Relaxed structures: amorphous Al34Sn32In20Ga14 oxide

A learned potential made each cell by melting and quenching, and DFT then relaxed it at 0 K.

A cell of the glass, with its volume free (Al13Ga5In8O63Sn12), relaxed in r2SCAN+rVV10:
101
Lattice="10.7625 0 0 0 10.7625 0 0 0 10.7625" pbc="T T T"
Sn 5.366 3.966 0.09
O 6.678 7.971 0.192
Al 7.708 6.57 0.314
Al 5.006 8.671 0.31
O 7.185 0.019 0.531
O 2.334 5.313 0.483
Sn 10.69 8.209 0.618
O 0.704 10.092 0.672
O 3.756 2.816 0.858
O 4.33 10.345 0.915
O 7.332 3.097 0.96
Al 2.073 3.632 1.032
O 9.487 6.65 0.987
O 5.049 5.161 1.655
In 3.359 6.576 1.812
In 2.47 10.061 1.788
O 1.49 7.992 1.951
O 4.834 8.09 2.082
O 7.387 6.226 2.246
O 2.481 1.3 2.407
Sn 6.898 0.005 2.497
O 5.786 1.654 2.468
Al 7.865 2.938 2.641
O 9.378 4.014 2.731
O 1.441 4.109 2.655
Ga 9.19 5.857 2.671
O 7.983 8.993 2.677
Ga 4.116 2.033 2.976
O 8.23 1.284 3.256
Al 5.518 4.78 3.329
Sn 6.373 7.72 3.274
O 10.644 1.744 3.593
O 4.089 3.789 3.647
Al 0.072 3.497 3.745
O 6.977 3.936 3.838
O 2.559 6.344 3.752
O 10.023 7.072 3.801
O 2.661 9.603 3.909
O 5.868 9.761 3.936
Sn 1.185 8.027 3.977
O 10.548 9.52 3.953
Al 2.545 4.501 4.126
O 5.226 6.279 4.213
Al 8.996 8.611 4.155
In 1.742 1.061 4.371
O 3.834 1.308 4.734
Sn 9.567 0.713 4.902
O 1.567 3.195 4.877
O 7.564 7.701 4.947
Sn 4.286 10.241 5.24
O 10.124 4.297 5.265
O 8.45 9.913 5.36
In 8.071 4.081 5.648
Sn 3.839 6.84 5.78
O 1.89 7.737 5.812
O 2.942 5.015 5.87
O 4.992 8.475 5.897
O 0.551 0.503 5.95
O 8.412 2.01 5.991
Al 6.871 9.142 5.982
O 6 10.739 6.419
O 5.924 3.167 6.551
In 1.036 3.986 6.757
O 3.077 10.298 6.878
Sn 6.911 1.579 7.234
O 7.943 5.354 7.245
O 4.962 5.983 7.167
Sn 4.328 4.112 7.31
O 2.872 2.821 7.424
O 10.161 7.111 7.395
Al 8.403 7.035 7.544
In 0.971 8.483 7.548
O 7.45 8.459 7.518
In 1.757 1.065 7.742
O 0.219 2.497 7.968
O 2.913 7.887 8.19
O 1.307 5.405 8.308
Ga 3.735 9.593 8.479
O 0.513 10.25 8.472
O 7.65 0.426 8.661
O 7.656 3.009 8.678
Al 8.043 4.726 8.944
Al 10.48 6.109 8.953
O 4.16 4.687 9.324
O 8.606 6.64 9.321
O 2.999 0.361 9.389
O 9.779 4.504 9.427
O 5.251 9.393 9.402
Sn 2.75 6.265 9.489
In 7.367 9.282 9.463
Al 10.603 2.947 9.609
O 0.757 7.292 9.825
O 5.53 2.105 9.877
Ga 10.416 10.724 10.019
O 6.887 5.17 10.24
O 9.607 1.592 10.277
Sn 7.571 1.7 10.277
O 9.337 9.224 10.258
Ga 4.097 1.15 10.627
O 1.158 2.796 10.656
O 3.629 7.588 10.719

A cell of the glass, with its volume free (Al13Ga6In7O63Sn12), relaxed in r2SCAN+rVV10:
101
Lattice="10.6802 0 0 0 10.6802 0 0 0 10.6802" pbc="T T T"
O 4.868 6.327 0.323
O 1.19 5.558 0.487
O 7.853 1.535 0.603
Sn 6.715 3.225 0.562
O 7.909 9.353 0.564
O 10.537 1.746 0.919
Sn 0.462 3.723 0.938
O 2.509 7.668 0.925
O 9.931 7.7 0.915
Sn 6.485 10.673 0.868
Sn 3.53 2.75 1.092
O 2.655 0.883 1.184
O 5.288 1.661 1.249
O 5.11 9.215 1.175
Al 0.882 7.113 1.282
Sn 3.153 9.542 1.314
O 7.215 6.877 1.459
O 1.022 9.652 1.596
Ga 8.451 8.013 2.132
In 5.289 7.031 2.237
O 1.938 3.327 2.301
O 9.749 4.102 2.307
In 9.025 1.819 2.506
O 7.187 3.088 2.648
O 4.622 3.603 2.556
O 6.697 0.498 2.941
O 0.83 6.699 3.015
O 8.874 9.653 2.973
Al 5.494 1.955 3.078
Ga 0.032 9.983 3.119
Ga 10.047 5.56 3.417
O 3.595 6.301 3.446
O 3.406 9.065 3.358
O 0.104 1.079 3.567
O 6.342 8.476 3.648
O 3.968 1.175 3.703
O 6.094 5.595 3.737
O 8.799 6.889 3.696
In 1.985 1.963 3.869
Al 7.349 9.997 4.114
Sn 4.436 4.632 4.331
Sn 2.26 7.587 4.272
Al 7.352 3.301 4.436
O 0.66 8.952 4.526
Al 4.868 9.056 4.483
O 8.415 1.924 4.737
O 5.677 2.829 4.774
Ga 7.386 6.363 4.787
O 2.683 3.848 4.881
O 10.552 4.723 4.948
O 8.038 4.642 5.294
O 5.816 10.285 5.325
O 8.528 9.969 5.475
O 3.957 8.029 5.601
Al 1.468 4.755 5.686
In 4.443 1.153 5.816
O 2.319 1.414 5.872
O 1.78 6.472 5.941
Al 10.281 9.256 5.984
O 6.729 7.345 6.179
Al 8.852 1.091 6.327
Al 9.485 4.18 6.331
O 4.712 5.095 6.347
O 10.452 0.28 6.577
O 9.386 7.957 6.742
O 0.656 3.919 6.974
O 1.211 8.94 6.997
Sn 4.961 7.016 7.113
Sn 1.698 0.158 7.249
O 9 2.695 7.189
In 7.493 9.017 7.224
O 3.685 10.476 7.437
O 5.1 2.171 7.535
Al 1.778 7.382 7.505
O 7.617 0.435 7.55
O 8.939 5.191 7.725
Ga 9.663 6.801 8.141
Sn 4.968 4.018 8.267
O 3.326 7.297 8.312
O 5.63 8.611 8.277
Al 6.428 1.329 8.436
O 3.017 4.566 8.473
O 5.906 5.751 8.476
O 0.71 6.66 8.649
Sn 1.382 3.377 8.665
O 1.393 1.351 8.808
Ga 8.653 3.732 8.897
Al 4.39 9.798 8.908
O 6.966 2.878 9.052
O 8.408 7.744 9.188
O 5.666 0.243 9.595
O 10.353 3.669 9.679
O 10.447 9.9 9.671
O 2.932 9.831 9.956
In 3.009 6.183 10.128
In 6.845 6.523 10.167
Al 9.291 8.818 10.337
O 4.861 3.629 10.362
O 2.099 3.141 10.48
O 7.903 4.669 10.51
Sn 1.004 0.398 10.645

A cell of the glass, with its volume free (Al13Ga5In8O63Sn12), relaxed in r2SCAN+rVV10:
101
Lattice="10.7864 0 0 0 10.7864 0 0 0 10.7864" pbc="T T T"
O 5.369 1.689 0.117
Sn 3.473 1.469 0.196
O 10.691 4.359 0.258
O 9.151 7.187 0.326
O 5.728 6.388 0.366
O 3.639 8.057 0.447
Al 9.077 3.634 0.455
O 0.68 9.576 0.492
In 7.093 0.595 0.668
O 1.801 2.465 0.834
O 3.619 4.508 0.846
In 10.361 0.635 0.867
Al 1.684 4.426 0.866
Al 2.404 9.442 0.914
O 8.758 10.073 0.987
O 8.873 2.057 1.116
O 1.274 6.281 1.192
O 8.199 4.882 1.327
O 3.026 0.15 1.896
Sn 8.802 8.309 1.967
In 5.127 7.541 2.105
O 6.846 8.656 2.342
O 5.954 3.587 2.457
O 6.19 0.574 2.56
O 2.196 8.737 2.597
Al 7.258 4.711 2.735
Al 1.886 7.006 2.668
O 0.236 0.794 2.823
O 1.917 4.281 2.782
Sn 4.068 4.462 2.83
O 3.554 6.429 2.846
In 1.791 2.104 2.925
Al 5.592 2.047 3.203
O 3.872 2.356 3.198
O 10.261 8.94 3.15
O 6.193 6.045 3.289
Al 3.111 9.999 3.416
Al 6.458 9.92 3.529
O 8.723 6.951 3.617
O 4.673 9.147 3.666
Ga 9.953 10.751 4.071
O 1.033 6.696 4.176
O 8.132 10.267 4.171
O 7.987 4.439 4.33
O 2.667 0.203 4.848
O 9.083 1.629 4.831
O 6.307 2.163 4.848
O 4.125 4.565 4.829
O 1.331 2.736 4.865
Sn 10.215 7.768 4.866
In 1.648 4.827 4.97
Sn 7.194 6.314 5.021
Ga 9.225 3.383 5.245
O 6.013 10.453 5.213
Al 7.515 0.771 5.345
O 0.06 9.753 5.437
O 10.425 4.72 5.744
Al 2.39 1.742 5.771
Sn 4.794 9.095 5.919
Sn 5.315 3.46 6.049
O 2.865 8.695 6.006
O 5.567 7.297 6.059
O 8.363 7.564 6.053
Al 1.598 10.023 6.277
O 6.427 5.083 6.517
O 3.477 2.789 6.646
O 10.755 7.295 6.767
O 2.293 5.406 6.909
O 1.503 0.89 6.996
O 7.835 0.616 7.07
O 8.857 3.324 7.128
Ga 10.272 4.47 7.609
In 1.939 7.315 7.629
O 5.815 2.534 7.714
Al 5.574 6.316 7.652
O 5.46 9.717 7.733
Ga 9.042 7.244 7.764
O 1.533 9.383 7.947
O 0.816 3.315 8.132
Sn 2.845 3.98 8.244
Sn 7.614 2.448 8.375
O 7.092 6.878 8.485
Sn 7.367 10.069 8.498
Al 1.186 1.63 8.553
O 4.672 4.947 8.612
O 4.09 7.34 8.552
O 9.099 8.98 8.572
O 9.66 5.776 8.782
O 2.798 2.156 9.181
Sn 0.169 9.402 9.356
O 0.069 0.681 9.503
O 0.811 7.494 9.481
In 4.528 9.177 9.545
O 7.944 0.913 9.563
O 8.038 3.81 9.787
O 2.169 5.153 9.78
O 6.431 9.592 10.225
O 3.025 10.408 10.228
In 7.571 5.899 10.272
Sn 3.94 6.058 10.298
Ga 10.755 6.261 10.581

A cell of the glass, with its volume free (Al12Ga5In7O60Sn12), relaxed in r2SCAN+rVV10:
96
Lattice="10.5698 0 0 0 10.5698 0 0 0 10.5698" pbc="T T T"
O 4.106 4.431 0.089
O 6.47 2.46 0.16
O 10.049 6.062 0.256
O 4.189 7.039 0.305
Ga 3.57 0.026 0.374
O 9.287 3.462 0.408
O 3.992 1.815 0.524
O 0.128 10.066 0.458
O 1.856 5.58 0.75
O 7.16 4.943 0.944
O 8.694 8.081 0.929
Sn 6.794 8.694 0.866
Ga 2.447 7.617 1.221
Sn 5.304 5.675 1.252
In 2.872 3.444 1.623
O 2.806 9.452 1.594
O 6.932 10.546 1.622
Al 0.31 6.064 1.927
Sn 9.931 9.289 2.102
O 6.143 7.309 2.16
O 0.731 7.758 2.253
Sn 8.496 4.018 2.374
O 4.416 4.631 2.69
O 9.328 5.78 2.781
O 7.755 2.306 2.972
O 3.205 7.177 2.957
O 1.329 4.97 3.079
O 10.132 0.309 3.21
In 6.328 0.871 3.326
O 4.486 10.56 3.283
O 2.359 2.392 3.47
O 8.541 8.688 3.508
O 10.008 3.159 3.575
In 7.653 6.861 3.633
Sn 3.306 9.045 3.56
O 7.126 4.86 3.834
O 4.929 2.31 3.89
Ga 9.154 1.542 4.09
Al 1.077 3.48 4.054
Al 3.539 1.235 4.333
Sn 5.399 4.116 4.422
In 2.393 6.049 4.594
O 2.332 10.384 4.683
O 6.349 7.959 5.029
O 7.475 0.708 5.08
O 4.3 5.54 5.304
O 3.45 8.138 5.449
In 8.029 9.218 5.492
O 1.594 4.049 5.63
O 9.851 1.76 5.92
O 10.104 9.55 5.869
O 4.426 0.694 5.958
O 0.937 6.498 6.035
O 5.716 3.357 6.27
Sn 5.069 7.179 6.367
O 8.814 7.282 6.366
Al 0.21 0.412 6.603
O 9.436 4.618 6.578
Ga 0.008 7.945 6.664
Sn 3.112 9.891 6.654
O 1.852 0.965 6.907
In 6.281 1.417 6.87
Al 0.693 4.903 6.873
O 6.452 5.772 6.894
Al 8.202 5.822 7.114
Al 9.418 2.931 7.156
O 7.454 9.838 7.431
Al 5.071 4.459 7.533
O 1.532 8.864 7.479
O 4.681 8.791 7.612
O 4.061 5.962 7.842
O 8.009 2.589 8.092
O 0.276 3.249 8.171
O 10.231 0.249 8.307
O 3.847 3.147 8.346
O 1.326 5.433 8.52
Al 8.783 9.879 8.626
In 2.101 2.091 8.661
Ga 6.03 9.427 8.709
O 5.658 0.865 8.781
O 9.693 8.291 8.81
O 8.506 5.581 8.882
O 5.939 4.191 9.012
O 2.548 0.1 9.388
Sn 0.936 9.405 9.383
Sn 2.998 6.053 9.525
O 6.955 7.795 9.602
Sn 7.686 3.806 9.763
Al 4.858 2.935 9.86
Al 8.801 7.091 9.937
O 7.766 10.28 9.933
Sn 0.309 4.416 10.009
O 1.991 7.818 9.969
Al 6.491 0.742 10.512
O 5.234 9.766 10.518
O 1.565 2.983 10.556

A cell of the glass, with its volume free (Al13Ga5In8O63Sn12), relaxed in r2SCAN+rVV10:
101
Lattice="10.7429 0 0 0 10.7429 0 0 0 10.7429" pbc="T T T"
Sn 0.542 9.075 0.185
O 2 10.439 0.326
In 6.705 4.041 0.477
O 3.877 7.81 0.577
O 0.57 4.879 0.81
Sn 10.268 3.228 0.893
O 8.621 4.42 1.045
Al 4.631 1.435 1.132
O 0.845 7.355 1.067
Sn 5.461 9.14 1.194
Al 1.513 1.013 1.532
Sn 4.659 6.159 1.594
O 10.163 9.996 1.584
O 5.958 2.462 1.697
O 8.754 6.97 1.806
Al 8.926 8.711 1.892
Al 1.385 5.954 1.972
O 7.359 9.568 1.962
O 3.121 1.623 2.097
O 3.054 5.219 2.193
O 0.019 1.881 2.299
O 6.185 5.034 2.42
O 5.082 10.671 2.463
O 5.271 7.694 2.729
In 8.306 5.421 3.037
O 1.517 10.552 2.953
O 10.115 4.212 3.178
Ga 5.905 3.222 3.417
O 8.655 0.809 3.52
Ga 10.489 10.536 3.463
In 3.357 0.325 3.718
O 1.298 6.028 3.717
Sn 6.899 10.612 3.673
O 9.538 8.934 3.755
Sn 9.661 2.465 4.065
O 7.658 3.549 4.124
Ga 2.959 4.82 4.097
O 5.822 1.424 4.396
O 4.44 3.558 4.488
Al 4.983 7.925 4.482
O 3.832 9.265 4.599
Al 0.138 5.093 4.71
O 9.347 6.232 4.718
O 6.611 8.887 4.659
O 1.598 3.753 4.813
O 4.079 6.271 4.78
O 0.107 1.071 4.965
Sn 9.245 8.065 5.531
O 9.722 3.744 5.65
O 3.318 1.01 5.757
Al 7.863 3.94 5.93
In 1.529 2.147 6.12
O 6.674 5.25 6.105
Sn 5.07 2.102 6.224
O 8.387 9.922 6.247
O 0.614 5.683 6.385
O 5.149 7.934 6.397
Sn 4.754 5.767 6.609
Al 6.795 8.966 6.564
Sn 3.855 9.617 6.588
O 6.954 2.607 6.714
O 7.797 7.438 6.748
O 5.703 10.494 6.686
O 2.034 8.928 6.755
O 4.163 3.861 7.107
O 10.495 8.312 7.051
O 9.275 1.69 7.493
Ga 10.425 4.558 7.593
O 8.525 4.437 7.661
Al 7.471 5.961 7.743
Sn 1.288 7.024 7.712
Al 8.56 0.014 7.831
Al 0.736 9.669 7.818
O 0.889 3.155 7.86
O 3.199 6.468 7.943
O 1.569 0.574 7.983
O 4.604 1.479 8.168
O 5.769 6.131 8.306
Al 7.899 2.631 8.407
O 7.206 9.285 8.439
O 4.195 9.507 8.646
Ga 5.83 0.024 8.767
O 10.091 10.394 8.782
O 7.413 0.941 8.872
Sn 10.733 1.66 8.919
O 0.17 5.834 8.928
In 4.526 3.566 9.137
O 1.299 8.56 9.151
O 6.594 3.453 9.307
O 8.187 6.488 9.301
In 4.519 7.42 9.361
In 3.114 0.526 9.499
Al 7.816 8.155 9.664
O 9.327 2.817 9.83
O 3.772 2.273 10.514
O 4.907 5.163 10.635
O 6.326 7.987 10.581
O 9.278 8.47 10.622
O 5.141 0.05 10.69
O 0.909 1.948 10.722
In 9.782 6.226 10.725

A cell of the glass, with its volume free (Al13Ga6In7O63Sn12), relaxed in r2SCAN+rVV10:
101
Lattice="10.6805 0 0 0 10.6805 0 0 0 10.6805" pbc="T T T"
O 5.027 1.406 0.119
O 8.73 1.987 0.145
O 9.284 5.421 0.077
Al 10.246 1.012 0.236
O 5.596 7.898 0.327
In 2.609 5.788 0.501
O 0.628 2.377 0.607
Ga 5.961 6.161 0.713
O 2.436 7.774 1.008
In 8.346 3.916 1.052
Al 8.799 6.902 1.099
O 9.994 10.235 1.193
O 3.413 10.172 1.374
Al 4.011 1.101 1.541
O 4.438 5.464 1.451
O 7.083 0.155 1.74
O 3.116 2.612 1.685
O 7.408 5.89 1.922
O 10.334 7.065 1.917
O 6.755 2.995 1.978
Al 1.459 3.051 2.021
O 1.606 4.818 2.057
In 4.83 3.701 2.382
O 8.048 8.132 2.449
Sn 2.306 8.91 2.609
Sn 8.739 9.991 2.704
O 9.621 4.249 2.811
O 4.929 1.504 3.036
Ga 6.864 1.452 3.185
Sn 0.309 5.833 3.268
O 8.776 1.327 3.368
O 1.508 10.524 3.356
O 0.912 2.606 3.673
O 3.869 8.371 3.79
Ga 9.76 2.746 3.856
Sn 7.549 6.807 3.891
O 1.335 7.633 3.948
O 6.756 9.986 4.237
O 4.617 3.932 4.45
O 9.508 9.579 4.535
O 7.38 4.823 4.59
Al 5.13 9.326 4.637
O 1.678 5.207 4.738
O 5.622 6.641 4.654
O 9.581 6.369 4.834
Ga 2.245 0.261 4.941
O 4.119 0.032 5.007
O 6.703 2 5.027
Sn 4.709 1.975 5.141
In 3.039 6.89 5.173
O 2.726 2.017 5.392
Al 5.668 4.97 5.434
Sn 1.463 3.47 5.66
O 10.07 3.474 5.673
O 7.501 7.895 5.696
In 0.11 8.321 5.698
Sn 8.092 9.904 5.992
Sn 8.618 4.99 6.187
O 4.879 8.616 6.336
O 1.396 10.056 6.288
O 4.321 5.84 6.531
Al 6.035 7.252 6.57
O 1.673 7.313 6.745
O 8.715 1.041 6.773
O 6.427 0.056 6.872
O 5.215 2.782 6.941
O 6.694 5.535 6.887
Al 7.014 1.885 6.962
O 8.078 3.343 7.194
O 9.471 8.985 7.216
O 0.772 1.932 7.278
Al 9.67 2.45 7.323
O 2.083 4.2 7.431
Al 4.987 9.972 7.5
O 3.769 0.555 7.623
O 9.085 5.884 7.95
Sn 1.697 0.242 8.094
Ga 3.556 5.19 8.075
O 6.512 7.573 8.286
Al 1.78 7.572 8.471
O 10.186 3.622 8.672
Ga 7.377 5.965 8.734
O 6.543 1.859 8.813
Sn 4.525 2.108 8.848
O 2.277 9.195 8.94
Sn 1.375 3.177 9.195
O 3.182 6.684 9.162
O 0.233 7.274 9.238
O 5.226 9.644 9.202
Al 10.264 5.507 9.309
In 9.632 9.006 9.312
O 0.031 0.204 9.367
O 3.833 3.919 9.382
O 2.515 1.596 9.453
Al 6.667 8.613 9.736
O 7.763 10.039 9.668
O 1.221 4.991 9.915
O 6.61 5.034 10.083
O 8.192 7.668 10.281
In 3.769 8.853 10.439
Sn 7.026 0.973 10.554
